Relaxed structures: Pm-3m LaZn(110) on Pm-3m FeRh(110)

2 cells of LaZn(110) on 3 of FeRh(110), with [1-10] along [1-11]; the film is strained by −2.2% and −2.2% in the plane and +2.5% along its normal. The learned potential PET-MAD placed the film on the substrate, for up to three pairs of terminations. DFT then relaxed up to 6 Å on each side of the interface, with the rest of the substrate held and the rest of the film rigid, and the same atoms of each slab alone.

The interface (18 Fe, 10 La, 18 Rh and 10 Zn atoms), relaxed in r2SCAN+rVV10:
56
Lattice="2.9844 4.2205 0 -5.9687 4.2205 0 0 0 38.4" pbc="T T F"
Fe -2.984 2.11 7.286
Fe 0 2.11 7.286
Rh -4.477 4.221 7.286
Rh -1.492 4.221 7.286
Rh 1.492 4.221 7.286
Fe -2.984 6.331 7.286
Fe 0 0 9.396
Rh -1.492 2.11 9.396
Rh 1.492 2.11 9.396
Fe -2.984 4.221 9.396
Fe 0 4.221 9.396
Rh -1.492 6.331 9.396
Fe -2.984 2.11 11.507
Fe 0 2.11 11.507
Rh -4.477 4.221 11.507
Rh -1.492 4.221 11.507
Rh 1.492 4.221 11.507
Fe -2.984 6.331 11.507
Fe 0.001 0 13.612
Rh -1.499 2.111 13.605
Rh 1.492 2.11 13.602
Fe -2.982 4.218 13.624
Fe -0.003 4.223 13.623
Rh -1.484 6.33 13.606
Fe -0.027 2.115 15.693
Rh -4.487 4.211 15.702
Rh -1.49 4.223 15.721
Rh 1.504 4.23 15.697
Fe -2.959 6.327 15.691
Fe -2.981 2.113 15.762
Rh 1.491 2.114 17.663
Rh -1.435 2.191 17.814
Rh -1.547 6.266 17.804
Fe -3.075 4.182 17.887
Fe 0.109 4.276 17.885
Fe -5.961 4.223 17.967
Zn -4.45 3.205 20.046
Zn 1.538 5.195 20.044
La -4.418 6.306 20.277
La -1.448 4.187 20.4
La -2.992 8.396 22.842
La -0.001 6.284 22.944
Zn 0.028 3.089 23.163
Zn -2.993 5.252 23.156
La -1.472 4.17 25.693
Zn 1.513 5.226 25.693
La -4.456 6.281 25.693
Zn -1.472 7.336 25.693
La 0.034 6.285 28.271
La -2.95 8.395 28.271
Zn 0.036 3.127 28.543
Zn -2.948 5.237 28.543
Zn 1.521 5.229 30.844
Zn -1.463 7.34 30.844
La -1.467 4.177 31.09
La -4.452 6.287 31.09

The strained slab of Pm-3m LaZn(110) alone (10 La and 10 Zn atoms), relaxed in r2SCAN+rVV10:
20
Lattice="2.9844 4.2205 0 -5.9687 4.2205 0 0 0 24" pbc="T T F"
La 1.442 2.123 6.686
La -1.543 4.233 6.685
Zn 1.441 5.289 6.806
Zn -1.542 7.398 6.806
Zn -0.057 3.169 9.214
Zn -3.042 5.279 9.214
La 2.928 4.224 9.362
La -0.057 6.334 9.363
La 1.432 2.109 11.997
La -1.552 4.22 11.997
Zn 1.432 5.275 11.997
Zn -1.552 7.385 11.997
La 2.938 4.224 14.575
La -0.047 6.334 14.575
Zn -0.045 3.176 14.847
Zn -3.029 5.286 14.847
Zn 1.44 5.278 17.148
Zn -1.544 7.388 17.148
La 1.436 2.115 17.394
La -1.548 4.226 17.394
